Relaxed structures from a DFT study of Zr on Mo's site beside a vacancy of Se in free-standing monolayer 2H-MoSe2

They can include metastable forms and reference structures, such as a clean host or a free molecule. Learned potentials proposed many of the starting structures, and made any amorphous part.

A slab (Mo35Se71Zr, charge +2, net moment 2 μB), relaxed in HSE06:
107
Lattice="19.6876 0 0 -9.8438 17.05 0 0 0 19" pbc="T T F"
Se 3.311 1.908 7.842
Se 16.375 1.891 7.84
Se 0.009 2.029 7.821
Se -1.683 4.817 7.769
Se 1.692 4.815 7.779
Se -8.116 16.031 7.844
Se 8.111 16.029 7.846
Se 6.579 1.908 7.898
Se 9.844 1.904 7.908
Se 13.109 1.906 7.9
Se 4.941 4.748 7.896
Se 8.211 4.743 7.917
Se 11.479 4.742 7.914
Se 14.75 4.75 7.889
Se -3.298 7.598 7.888
Se 0.002 7.605 7.875
Se 3.3 7.598 7.89
Se 6.573 7.581 7.908
Se 9.845 7.577 7.921
Se 13.117 7.58 7.908
Se -4.919 10.411 7.908
Se -1.641 10.429 7.894
Se 1.641 10.429 7.894
Se 4.919 10.41 7.909
Se 8.204 10.408 7.918
Se 11.485 10.408 7.916
Se -6.526 13.217 7.886
Se 6.524 13.216 7.886
Se -3.271 13.256 7.907
Se -0.001 13.263 7.901
Se 3.268 13.254 7.907
Se 9.842 13.253 7.928
Se -4.871 16.09 7.876
Se -1.628 16.107 7.904
Se 1.624 16.106 7.903
Se 4.864 16.084 7.877
Mo -1.667 2.989 9.402
Mo 1.67 2.991 9.413
Zr -0.002 0.019 9.496
Mo 3.351 0.001 9.512
Mo 6.568 0.009 9.549
Mo 13.113 0.003 9.549
Mo 4.915 2.847 9.535
Mo 14.779 2.852 9.531
Mo -3.27 5.687 9.526
Mo 0.002 5.651 9.476
Mo 3.273 5.692 9.533
Mo -1.646 8.527 9.536
Mo 1.647 8.529 9.537
Mo 6.488 17.042 9.516
Mo 9.843 0.012 9.561
Mo 8.205 2.844 9.565
Mo 11.482 2.846 9.564
Mo 6.562 5.692 9.563
Mo 9.847 5.686 9.572
Mo 13.129 5.688 9.56
Mo 4.928 8.519 9.56
Mo 8.201 8.52 9.573
Mo 11.488 8.521 9.572
Mo 14.763 8.52 9.559
Mo -6.554 11.355 9.565
Mo -3.277 11.361 9.557
Mo 0 11.366 9.552
Mo 3.275 11.359 9.558
Mo 6.554 11.355 9.566
Mo 9.845 11.355 9.569
Mo -8.128 14.147 9.553
Mo 8.126 14.146 9.555
Mo -4.919 14.209 9.553
Mo -1.635 14.211 9.557
Mo 1.631 14.211 9.557
Mo 4.916 14.205 9.553
Se 3.178 1.92 11.128
Se 16.503 1.909 11.124
Se 6.546 1.903 11.204
Se 9.845 1.9 11.221
Se 13.145 1.905 11.199
Se -1.606 4.719 11.165
Se 1.611 4.733 11.166
Se 4.91 4.737 11.193
Se 8.201 4.739 11.219
Se 11.491 4.738 11.219
Se 14.785 4.737 11.191
Se 0 7.547 11.158
Se -3.271 7.57 11.194
Se 3.274 7.576 11.198
Se 6.559 7.576 11.225
Se 9.846 7.576 11.226
Se 13.131 7.574 11.221
Se -4.91 10.408 11.216
Se -1.635 10.409 11.203
Se 1.633 10.41 11.205
Se 4.91 10.408 11.216
Se 8.201 10.413 11.224
Se 11.489 10.413 11.224
Se -6.527 13.234 11.229
Se 6.524 13.233 11.231
Se -3.274 13.26 11.206
Se -0.002 13.257 11.21
Se 3.27 13.259 11.207
Se 9.843 13.271 11.191
Se -8.123 16.08 11.205
Se -4.901 16.114 11.203
Se -1.639 16.109 11.209
Se 1.635 16.108 11.21
Se 4.892 16.108 11.203
Se 8.116 16.078 11.206

A slab (Mo35Se71Zr, charge -1, net moment 1 μB), relaxed in r2SCAN+rVV10:
107
Lattice="19.822 0 0 -9.911 17.1663 0 0 0 19" pbc="T T F"
Se -0.001 1.997 7.696
Se 3.307 1.924 7.903
Se 16.515 1.924 7.903
Se -1.676 4.795 7.858
Se 1.676 4.795 7.858
Se -3.311 7.639 7.949
Se 3.311 7.639 7.949
Se 0 7.659 7.921
Se -8.209 16.168 7.923
Se 8.209 16.168 7.924
Se 6.611 1.913 7.972
Se 9.911 1.913 7.99
Se 13.211 1.913 7.973
Se 4.964 4.773 7.959
Se 8.262 4.769 7.989
Se 11.56 4.769 7.989
Se 14.858 4.773 7.96
Se 6.611 7.63 7.983
Se 9.911 7.628 7.996
Se 13.211 7.629 7.983
Se -4.951 10.485 7.979
Se -1.653 10.503 7.958
Se 1.653 10.503 7.958
Se 4.951 10.485 7.979
Se 8.261 10.489 7.99
Se 11.561 10.489 7.99
Se -6.576 13.324 7.964
Se 6.576 13.324 7.964
Se -3.294 13.353 7.972
Se 0 13.358 7.971
Se 3.294 13.353 7.972
Se 9.911 13.366 8.003
Se -4.928 16.212 7.959
Se -1.642 16.216 7.973
Se 1.642 16.216 7.973
Se 4.928 16.211 7.96
Mo -1.578 2.888 9.458
Mo 1.578 2.889 9.459
Mo 0 5.709 9.526
Mo 3.321 0.025 9.582
Mo 6.618 0.002 9.626
Mo 9.911 0 9.639
Mo 13.203 0.002 9.626
Mo 16.501 0.025 9.583
Zr 0 0.184 9.581
Mo 4.93 2.865 9.602
Mo 8.251 2.862 9.643
Mo 11.571 2.862 9.643
Mo 14.892 2.865 9.603
Mo -3.288 5.721 9.588
Mo 3.288 5.721 9.588
Mo 6.601 5.722 9.635
Mo 9.911 5.72 9.65
Mo 13.221 5.722 9.635
Mo -4.946 8.576 9.63
Mo -1.651 8.584 9.6
Mo 1.651 8.584 9.6
Mo 4.946 8.576 9.63
Mo 8.255 8.584 9.648
Mo 11.567 8.584 9.648
Mo -6.597 11.436 9.64
Mo -3.296 11.444 9.628
Mo 0 11.445 9.62
Mo 3.295 11.444 9.629
Mo 6.597 11.436 9.641
Mo 9.911 11.446 9.647
Mo -8.19 14.28 9.63
Mo -4.946 14.303 9.627
Mo -1.647 14.309 9.631
Mo 1.647 14.309 9.631
Mo 4.945 14.302 9.627
Mo 8.19 14.28 9.63
Se 3.158 1.936 11.197
Se 16.663 1.937 11.198
Se -1.583 4.701 11.196
Se 1.584 4.701 11.196
Se 0 7.59 11.226
Se 6.569 1.912 11.281
Se 9.911 1.909 11.296
Se 13.252 1.912 11.281
Se 4.92 4.762 11.266
Se 8.247 4.767 11.3
Se 11.574 4.767 11.3
Se 14.902 4.762 11.266
Se -3.277 7.606 11.266
Se 3.277 7.606 11.266
Se 6.593 7.624 11.295
Se 9.911 7.629 11.304
Se 13.229 7.624 11.296
Se -4.939 10.479 11.289
Se -1.644 10.477 11.274
Se 1.644 10.477 11.274
Se 4.939 10.479 11.289
Se 8.255 10.494 11.303
Se 11.567 10.494 11.302
Se -6.573 13.339 11.302
Se 0 13.347 11.285
Se 6.573 13.339 11.302
Se -3.296 13.353 11.286
Se 3.296 13.353 11.287
Se 9.911 13.383 11.269
Se -8.211 16.222 11.278
Se -4.961 16.236 11.265
Se -1.654 16.215 11.292
Se 1.653 16.215 11.292
Se 4.961 16.236 11.266
Se 8.212 16.221 11.278

A slab (Mo35Se71Zr, charge -1, net moment 1 μB), relaxed in r2SCAN+rVV10:
107
Lattice="19.822 0 0 -9.911 17.1663 0 0 0 19" pbc="T T F"
Se -0.003 2.013 7.717
Se -1.686 4.811 7.831
Se 1.674 4.844 7.809
Se 8.201 16.158 7.849
Se 3.305 1.899 7.872
Se 6.612 1.912 7.937
Se 13.208 1.914 7.945
Se 16.507 1.921 7.874
Se 4.962 4.772 7.928
Se 14.855 4.777 7.936
Se -3.316 7.646 7.928
Se 3.314 7.649 7.928
Se -0.006 7.67 7.9
Se -1.654 10.505 7.939
Se 1.653 10.507 7.938
Se -6.595 13.326 7.95
Se -3.294 13.345 7.947
Se 0.002 13.356 7.948
Se 3.299 13.352 7.949
Se -8.194 16.161 7.879
Se -4.905 16.189 7.917
Se -1.637 16.213 7.948
Se 1.645 16.215 7.949
Se 4.93 16.21 7.931
Se 9.911 1.913 7.962
Se 8.26 4.77 7.964
Se 11.559 4.771 7.965
Se 6.61 7.632 7.959
Se 9.91 7.628 7.971
Se 13.209 7.632 7.962
Se -4.953 10.486 7.954
Se 4.953 10.49 7.954
Se 8.258 10.485 7.968
Se 11.563 10.484 7.968
Se 6.596 13.332 7.952
Se 9.908 13.339 7.953
Mo -1.601 2.911 9.435
Mo 1.584 2.956 9.402
Zr -0.049 0.087 9.522
Mo -0.004 5.718 9.503
Mo -6.563 17.14 9.542
Mo 6.615 0.003 9.594
Mo 9.913 0.002 9.612
Mo 13.207 0.004 9.599
Mo 16.507 0.021 9.551
Mo 4.926 2.859 9.564
Mo 8.248 2.859 9.614
Mo 11.568 2.863 9.617
Mo 14.887 2.866 9.576
Mo -3.291 5.728 9.567
Mo 3.285 5.721 9.56
Mo 6.594 5.72 9.608
Mo 9.909 5.721 9.625
Mo 13.22 5.722 9.612
Mo -4.948 8.581 9.61
Mo -1.655 8.588 9.58
Mo 1.649 8.588 9.578
Mo 4.948 8.581 9.608
Mo 8.255 8.579 9.625
Mo 11.563 8.58 9.626
Mo -6.594 11.433 9.617
Mo -3.299 11.442 9.607
Mo 0 11.446 9.6
Mo 3.298 11.445 9.607
Mo 6.594 11.436 9.617
Mo 9.911 11.443 9.62
Mo -4.942 14.302 9.599
Mo -1.648 14.305 9.607
Mo 1.649 14.308 9.608
Mo 4.949 14.308 9.601
Mo 8.252 14.284 9.596
Mo 11.572 14.282 9.595
Se 3.139 1.92 11.139
Se 6.562 1.912 11.249
Se 16.654 1.934 11.168
Se -1.591 4.713 11.177
Se 1.582 4.718 11.177
Se 4.914 4.752 11.235
Se 14.899 4.761 11.242
Se -3.283 7.611 11.247
Se -0.003 7.597 11.205
Se 3.279 7.608 11.24
Se -8.21 16.229 11.242
Se -4.948 16.222 11.242
Se 4.969 16.238 11.237
Se 9.908 1.909 11.27
Se 13.25 1.912 11.255
Se 8.243 4.764 11.272
Se 11.572 4.766 11.275
Se 6.591 7.622 11.272
Se 9.909 7.627 11.283
Se 13.227 7.625 11.273
Se -4.942 10.483 11.272
Se -1.646 10.48 11.254
Se 1.645 10.48 11.254
Se 4.941 10.484 11.271
Se 8.254 10.493 11.277
Se 11.567 10.493 11.277
Se 0.001 13.349 11.263
Se -6.6 13.35 11.261
Se -3.299 13.351 11.264
Se 3.304 13.356 11.263
Se 6.601 13.355 11.26
Se 9.909 13.367 11.261
Se -1.654 16.216 11.262
Se 1.657 16.216 11.265
Se 8.215 16.227 11.274

A slab (Mo35Se71Zr, charge -1, net moment 3 μB), relaxed in r2SCAN+rVV10:
107
Lattice="19.822 0 0 -9.911 17.1663 0 0 0 19" pbc="T T F"
Se -1.679 4.885 7.747
Se 3.373 1.896 7.796
Se 16.451 1.875 7.786
Se -0.002 2.018 7.786
Se 1.683 4.835 7.784
Se -8.192 16.149 7.802
Se 8.195 16.165 7.844
Se 6.632 1.907 7.885
Se 9.908 1.907 7.901
Se 13.186 1.905 7.877
Se 4.97 4.778 7.881
Se 8.264 4.773 7.903
Se 11.553 4.773 7.901
Se 14.848 4.779 7.867
Se 6.612 7.637 7.909
Se 9.909 7.635 7.916
Se 13.206 7.641 7.904
Se -3.319 7.666 7.875
Se 0.005 7.665 7.864
Se 3.316 7.657 7.876
Se -4.954 10.496 7.906
Se -1.652 10.505 7.894
Se 1.653 10.503 7.896
Se 4.953 10.491 7.908
Se 8.258 10.492 7.92
Se 11.561 10.493 7.92
Se -6.596 13.331 7.908
Se -3.294 13.346 7.902
Se 0 13.35 7.902
Se 3.293 13.34 7.901
Se 6.597 13.329 7.907
Se 9.914 13.348 7.916
Se -4.92 16.198 7.882
Se -1.64 16.205 7.894
Se 1.635 16.204 7.895
Se 4.902 16.181 7.873
Mo 18.081 2.974 9.33
Mo 1.738 2.894 9.378
Zr 0.074 0.035 9.501
Mo 3.334 0.015 9.505
Mo 6.627 -0.001 9.544
Mo 13.197 0 9.542
Mo 4.957 2.851 9.519
Mo 14.867 2.852 9.504
Mo -3.299 5.739 9.5
Mo -0.002 5.721 9.471
Mo 3.297 5.743 9.511
Mo 13.215 5.725 9.547
Mo -1.652 8.591 9.535
Mo 1.657 8.589 9.538
Mo 6.551 17.143 9.503
Mo 8.261 2.863 9.557
Mo 11.562 2.86 9.553
Mo 6.609 5.724 9.553
Mo 9.91 5.723 9.566
Mo -4.955 8.587 9.557
Mo 4.95 8.584 9.56
Mo 8.257 8.585 9.574
Mo 11.562 8.583 9.572
Mo -6.596 11.437 9.571
Mo -3.297 11.443 9.562
Mo 0 11.444 9.558
Mo 3.298 11.442 9.564
Mo 6.594 11.435 9.572
Mo 9.909 11.447 9.577
Mo -8.242 14.284 9.559
Mo -4.942 14.301 9.555
Mo -1.646 14.304 9.56
Mo 1.647 14.301 9.56
Mo 4.938 14.297 9.555
Mo 8.244 14.288 9.558
Mo -0.002 17.164 9.557
Se 3.234 1.913 11.147
Se 16.611 1.915 11.107
Se -1.625 4.725 11.118
Se 1.627 4.709 11.116
Se 6.591 1.909 11.199
Se 9.912 1.908 11.214
Se 13.238 1.914 11.192
Se 4.93 4.76 11.176
Se 8.252 4.767 11.217
Se 11.572 4.767 11.212
Se 14.893 4.757 11.167
Se -3.292 7.614 11.191
Se 0.002 7.599 11.166
Se 3.289 7.615 11.2
Se 6.598 7.623 11.219
Se 9.91 7.627 11.228
Se 13.223 7.622 11.216
Se -4.944 10.485 11.224
Se -1.647 10.479 11.212
Se 1.646 10.479 11.213
Se 4.943 10.482 11.226
Se 8.254 10.492 11.231
Se 11.566 10.492 11.23
Se -6.592 13.349 11.219
Se 0 13.348 11.218
Se 3.296 13.348 11.221
Se 6.595 13.348 11.22
Se -3.298 13.353 11.218
Se 9.915 13.369 11.218
Se -4.951 16.23 11.187
Se -1.651 16.214 11.215
Se 1.649 16.215 11.212
Se 4.934 16.218 11.196
Se 8.202 16.229 11.208
Se -8.186 16.218 11.253

A slab (Mo35Se71Zr, charge -1, net moment 1 μB), relaxed in HSE06:
107
Lattice="19.6876 0 0 -9.8438 17.05 0 0 0 19" pbc="T T F"
Se 0 1.986 7.705
Se 3.284 1.913 7.911
Se 16.403 1.914 7.91
Se -1.667 4.762 7.863
Se 1.666 4.761 7.864
Se 0 7.608 7.925
Se -8.148 16.054 7.926
Se 8.149 16.055 7.926
Se 6.566 1.901 7.978
Se 9.844 1.902 7.995
Se 13.121 1.901 7.978
Se 4.932 4.742 7.965
Se 8.206 4.738 7.994
Se 11.481 4.738 7.994
Se 14.755 4.743 7.965
Se -3.289 7.587 7.954
Se 3.289 7.587 7.954
Se 6.566 7.578 7.988
Se 9.844 7.577 8.001
Se 13.121 7.579 7.988
Se -4.917 10.413 7.983
Se -1.642 10.432 7.963
Se 1.642 10.432 7.963
Se 4.917 10.413 7.983
Se 8.204 10.417 7.994
Se 11.484 10.417 7.994
Se -6.528 13.232 7.966
Se 6.528 13.232 7.966
Se -3.27 13.263 7.977
Se 0 13.268 7.976
Se 3.271 13.263 7.977
Se 9.844 13.275 8.01
Se -4.895 16.103 7.965
Se -1.631 16.108 7.978
Se 1.631 16.108 7.978
Se 4.895 16.103 7.965
Mo -1.568 2.873 9.458
Mo 1.568 2.872 9.458
Mo 0 5.672 9.523
Mo 3.301 0.029 9.581
Mo 6.574 0.002 9.624
Mo 9.844 0.001 9.637
Mo 13.114 0.002 9.624
Mo 16.387 0.029 9.581
Zr 0.001 0.177 9.578
Mo 4.898 2.849 9.602
Mo 8.196 2.844 9.641
Mo 11.492 2.845 9.641
Mo 14.79 2.849 9.601
Mo -3.267 5.683 9.587
Mo 3.267 5.683 9.587
Mo 6.557 5.684 9.634
Mo 9.844 5.682 9.648
Mo 13.13 5.684 9.633
Mo -4.913 8.518 9.628
Mo -1.64 8.526 9.597
Mo 1.639 8.526 9.597
Mo 4.912 8.517 9.628
Mo 8.199 8.526 9.646
Mo 11.489 8.526 9.646
Mo -6.552 11.359 9.638
Mo -3.273 11.367 9.626
Mo 0 11.367 9.618
Mo 3.273 11.367 9.626
Mo 6.551 11.359 9.638
Mo 9.844 11.365 9.643
Mo -8.127 14.178 9.627
Mo -4.912 14.204 9.625
Mo -1.636 14.213 9.629
Mo 1.636 14.213 9.629
Mo 4.912 14.205 9.624
Mo 8.127 14.178 9.627
Se 3.139 1.926 11.189
Se 16.549 1.926 11.188
Se -1.572 4.672 11.188
Se 1.571 4.671 11.188
Se 0 7.538 11.216
Se 6.526 1.9 11.272
Se 9.844 1.897 11.287
Se 13.162 1.9 11.272
Se 4.888 4.732 11.259
Se 8.192 4.735 11.291
Se 11.495 4.735 11.291
Se 14.8 4.732 11.259
Se -3.255 7.555 11.257
Se 3.254 7.555 11.257
Se 6.548 7.573 11.287
Se 9.844 7.578 11.295
Se 13.139 7.574 11.286
Se -4.904 10.408 11.28
Se -1.633 10.406 11.264
Se 1.633 10.406 11.264
Se 4.904 10.408 11.28
Se 8.198 10.423 11.293
Se 11.489 10.423 11.293
Se -6.525 13.247 11.295
Se 6.525 13.247 11.295
Se -3.273 13.263 11.277
Se 0 13.257 11.275
Se 3.273 13.263 11.277
Se 9.844 13.292 11.256
Se -8.15 16.106 11.273
Se -4.927 16.126 11.256
Se -1.642 16.106 11.283
Se 1.642 16.106 11.282
Se 4.928 16.127 11.256
Se 8.15 16.106 11.273

A slab (Mo35Se71Zr, charge -1, net moment 1 μB), relaxed in HSE06:
107
Lattice="19.6876 0 0 -9.8438 17.05 0 0 0 19" pbc="T T F"
Se -0.005 2.001 7.728
Se -1.675 4.783 7.829
Se 1.661 4.822 7.799
Se 8.141 16.045 7.844
Se 3.293 1.876 7.87
Se 6.571 1.897 7.935
Se 13.116 1.9 7.942
Se 16.387 1.904 7.872
Se 4.929 4.742 7.923
Se 14.753 4.745 7.934
Se -3.295 7.597 7.926
Se -0.007 7.62 7.9
Se 3.292 7.601 7.925
Se -1.642 10.435 7.937
Se 1.642 10.437 7.936
Se -6.551 13.237 7.949
Se -3.27 13.253 7.947
Se 0.003 13.266 7.947
Se 3.277 13.262 7.948
Se -8.132 16.052 7.88
Se -4.867 16.074 7.915
Se -1.624 16.102 7.947
Se 1.635 16.104 7.947
Se 4.897 16.099 7.932
Se 9.845 1.899 7.958
Se 8.205 4.738 7.959
Se 11.48 4.739 7.96
Se 6.566 7.581 7.955
Se 9.843 7.577 7.967
Se 13.119 7.581 7.958
Se -4.92 10.416 7.952
Se 4.919 10.42 7.952
Se 8.201 10.414 7.965
Se 11.485 10.414 7.965
Se 6.552 13.242 7.951
Se 9.84 13.25 7.954
Mo -1.611 2.894 9.428
Mo 1.593 2.951 9.389
Mo 16.392 0.02 9.546
Zr 19.631 0.072 9.523
Mo -0.004 5.683 9.497
Mo 3.264 5.685 9.548
Mo -6.505 17.016 9.541
Mo 6.573 0 9.586
Mo 9.847 0.002 9.603
Mo 13.116 0.004 9.59
Mo 4.897 2.842 9.554
Mo 8.194 2.84 9.602
Mo 11.488 2.844 9.606
Mo 14.782 2.846 9.567
Mo -3.271 5.693 9.558
Mo 6.55 5.682 9.596
Mo 9.841 5.682 9.613
Mo 13.128 5.685 9.601
Mo -4.916 8.524 9.6
Mo -1.645 8.532 9.572
Mo 1.638 8.532 9.569
Mo 4.915 8.524 9.597
Mo 8.2 8.52 9.614
Mo 11.485 8.522 9.615
Mo -6.549 11.356 9.608
Mo -3.276 11.364 9.599
Mo 0 11.369 9.592
Mo 3.276 11.368 9.598
Mo 6.55 11.357 9.608
Mo 9.843 11.365 9.611
Mo -4.906 14.204 9.592
Mo -1.635 14.207 9.599
Mo 1.639 14.211 9.599
Mo 4.915 14.21 9.594
Mo 8.195 14.186 9.591
Mo 11.493 14.181 9.589
Se 3.132 1.904 11.123
Se 6.521 1.9 11.231
Se 13.157 1.9 11.238
Se 16.529 1.92 11.157
Se -1.585 4.686 11.161
Se 1.574 4.692 11.163
Se 4.881 4.722 11.216
Se 14.795 4.731 11.224
Se -0.004 7.548 11.19
Se -3.262 7.562 11.23
Se 3.259 7.557 11.223
Se -1.634 10.41 11.239
Se 1.635 10.409 11.238
Se -6.554 13.258 11.246
Se -3.275 13.259 11.249
Se 0.002 13.259 11.248
Se 3.281 13.265 11.248
Se 6.556 13.262 11.246
Se 9.841 13.274 11.246
Se -8.147 16.113 11.233
Se -4.905 16.106 11.233
Se -1.639 16.106 11.246
Se 1.646 16.107 11.249
Se 4.932 16.127 11.223
Se 9.842 1.897 11.253
Se 8.188 4.733 11.253
Se 11.492 4.735 11.257
Se 6.547 7.57 11.253
Se 9.842 7.575 11.265
Se 13.136 7.573 11.256
Se -4.909 10.412 11.256
Se 4.908 10.413 11.254
Se 8.197 10.42 11.26
Se 11.488 10.421 11.26
Se 8.149 16.11 11.272

A slab (Mo35Se71Zr, charge -1, net moment 3 μB), relaxed in HSE06:
107
Lattice="19.6876 0 0 -9.8438 17.05 0 0 0 19" pbc="T T F"
Se 3.355 1.881 7.805
Se 16.338 1.857 7.798
Se 0.001 2.005 7.797
Se 1.672 4.81 7.792
Se -1.666 4.861 7.752
Se -8.128 16.032 7.799
Se 8.13 16.049 7.842
Se 6.59 1.893 7.893
Se 9.842 1.894 7.909
Se 13.097 1.891 7.885
Se 4.937 4.746 7.891
Se 8.209 4.74 7.91
Se 11.476 4.74 7.908
Se 14.749 4.749 7.876
Se -3.295 7.617 7.882
Se 0.006 7.616 7.875
Se 3.295 7.608 7.884
Se 6.568 7.585 7.915
Se 9.842 7.582 7.922
Se 13.118 7.588 7.91
Se -4.919 10.425 7.913
Se -1.639 10.435 7.901
Se 1.642 10.433 7.903
Se 4.92 10.42 7.914
Se 8.203 10.418 7.925
Se 11.485 10.419 7.925
Se -6.548 13.238 7.913
Se 3.27 13.249 7.908
Se 6.551 13.236 7.912
Se -3.271 13.256 7.909
Se 0 13.26 7.909
Se 9.848 13.253 7.921
Se -4.885 16.087 7.891
Se -1.628 16.095 7.902
Se 1.624 16.094 7.903
Se 4.864 16.068 7.878
Mo 17.959 2.966 9.331
Mo 1.736 2.884 9.379
Zr 0.074 0.011 9.492
Mo 3.313 0.013 9.507
Mo 6.585 -0.001 9.546
Mo 13.107 -0.001 9.542
Mo 4.927 2.83 9.521
Mo 14.765 2.834 9.504
Mo -3.277 5.704 9.501
Mo -0.002 5.686 9.475
Mo 3.275 5.708 9.512
Mo 13.126 5.686 9.547
Mo -1.641 8.534 9.537
Mo 1.647 8.534 9.54
Mo 6.497 17.02 9.504
Mo 8.207 2.844 9.558
Mo 11.484 2.841 9.554
Mo 6.566 5.685 9.554
Mo 9.844 5.684 9.565
Mo -4.921 8.53 9.557
Mo 4.918 8.527 9.56
Mo 8.203 8.525 9.572
Mo 11.485 8.524 9.57
Mo -6.55 11.357 9.57
Mo -3.274 11.366 9.562
Mo 0.001 11.367 9.559
Mo 3.276 11.364 9.564
Mo 6.55 11.356 9.571
Mo 9.844 11.365 9.574
Mo -8.185 14.182 9.556
Mo -4.907 14.202 9.555
Mo -1.635 14.207 9.56
Mo 1.636 14.204 9.56
Mo 4.904 14.2 9.555
Mo 8.19 14.182 9.555
Mo -0.001 17.048 9.558
Se 3.218 1.9 11.141
Se 16.493 1.899 11.099
Se -1.616 4.7 11.118
Se 1.621 4.684 11.114
Se 6.55 1.896 11.194
Se 9.846 1.895 11.207
Se 13.148 1.901 11.186
Se 4.898 4.729 11.169
Se 8.198 4.735 11.211
Se 11.494 4.735 11.205
Se 14.792 4.726 11.161
Se -3.27 7.565 11.185
Se 0.003 7.551 11.162
Se 3.269 7.566 11.195
Se 6.555 7.571 11.212
Se 9.844 7.575 11.22
Se 13.134 7.57 11.209
Se -4.91 10.414 11.216
Se -1.635 10.41 11.206
Se 1.636 10.41 11.207
Se 4.911 10.412 11.218
Se 8.199 10.419 11.222
Se 11.489 10.419 11.221
Se -6.548 13.257 11.21
Se -3.275 13.262 11.212
Se 0 13.258 11.212
Se 3.274 13.257 11.213
Se 6.552 13.256 11.211
Se 9.849 13.274 11.207
Se -8.128 16.099 11.248
Se -4.916 16.118 11.181
Se -1.639 16.103 11.209
Se 1.638 16.104 11.206
Se 4.897 16.104 11.192
Se 8.14 16.11 11.203

A slab (Mo35Se71Zr, charge -1, net moment 1 μB), relaxed in HSE06:
107
Lattice="19.6876 0 0 -9.8438 17.05 0 0 0 19" pbc="T T F"
Se 3.308 1.908 7.842
Se 16.381 1.908 7.842
Se 0.001 1.983 7.777
Se -1.679 4.77 7.807
Se 1.681 4.77 7.808
Se -8.126 16.037 7.801
Se 8.129 16.037 7.8
Se 6.574 1.902 7.904
Se 9.845 1.9 7.92
Se 13.116 1.901 7.904
Se 4.935 4.746 7.901
Se 8.208 4.742 7.921
Se 11.482 4.742 7.921
Se 14.755 4.746 7.901
Se -3.29 7.591 7.892
Se 0.001 7.589 7.877
Se 3.292 7.591 7.892
Se 6.568 7.582 7.918
Se 9.845 7.58 7.927
Se 13.122 7.582 7.918
Se -4.916 10.414 7.911
Se -1.639 10.423 7.898
Se 1.641 10.423 7.898
Se 4.917 10.414 7.911
Se 8.203 10.417 7.92
Se 11.487 10.417 7.92
Se -6.542 13.235 7.899
Se 6.544 13.235 7.899
Se -3.271 13.256 7.904
Se 0.001 13.26 7.906
Se 3.273 13.256 7.904
Se 9.845 13.258 7.917
Se -4.891 16.096 7.891
Se -1.63 16.101 7.905
Se 1.632 16.101 7.905
Se 4.893 16.096 7.891
Mo -1.638 2.9 9.415
Mo 1.64 2.9 9.415
Mo 3.303 0.023 9.504
Mo 6.577 0.002 9.549
Mo 13.113 0.002 9.549
Mo 16.387 0.023 9.504
Mo 4.912 2.846 9.537
Mo 14.778 2.846 9.537
Mo -3.27 5.693 9.532
Mo 0.001 5.651 9.481
Mo 3.272 5.692 9.532
Mo -1.641 8.521 9.538
Mo 1.643 8.521 9.538
Mo -8.17 14.184 9.543
Mo -4.91 14.202 9.549
Mo 4.912 14.202 9.549
Mo 8.172 14.184 9.542
Zr -9.843 17.047 9.471
Mo 8.201 2.846 9.567
Mo 11.489 2.846 9.567
Mo 6.562 5.688 9.564
Mo 9.845 5.685 9.574
Mo 13.128 5.688 9.564
Mo -4.915 8.522 9.561
Mo 4.916 8.522 9.561
Mo 8.202 8.526 9.573
Mo 11.488 8.526 9.573
Mo -6.547 11.357 9.563
Mo -3.272 11.362 9.557
Mo 0.001 11.362 9.551
Mo 3.274 11.362 9.557
Mo 6.549 11.357 9.563
Mo 9.845 11.365 9.565
Mo -1.636 14.207 9.556
Mo 1.638 14.207 9.556
Mo 0.001 17.048 9.562
Se 3.189 1.908 11.132
Se 16.501 1.908 11.132
Se -1.603 4.691 11.144
Se 1.604 4.691 11.144
Se 6.541 1.896 11.2
Se 9.845 1.894 11.213
Se 13.148 1.896 11.2
Se 4.902 4.734 11.192
Se 8.197 4.737 11.219
Se 11.492 4.737 11.219
Se 14.787 4.734 11.192
Se 0.001 7.535 11.16
Se -3.264 7.568 11.198
Se 3.266 7.568 11.198
Se 6.555 7.579 11.217
Se 9.845 7.581 11.223
Se 13.134 7.579 11.217
Se -4.908 10.415 11.212
Se -1.633 10.406 11.2
Se 1.635 10.406 11.2
Se 4.91 10.415 11.212
Se 8.2 10.427 11.217
Se 11.489 10.427 11.217
Se -6.548 13.257 11.206
Se -3.277 13.261 11.205
Se 0.001 13.255 11.204
Se 3.279 13.261 11.205
Se 6.55 13.257 11.205
Se 9.845 13.283 11.187
Se -8.147 16.1 11.217
Se -4.928 16.12 11.178
Se -1.641 16.102 11.208
Se 1.643 16.101 11.208
Se 4.93 16.12 11.178
Se 8.149 16.1 11.217
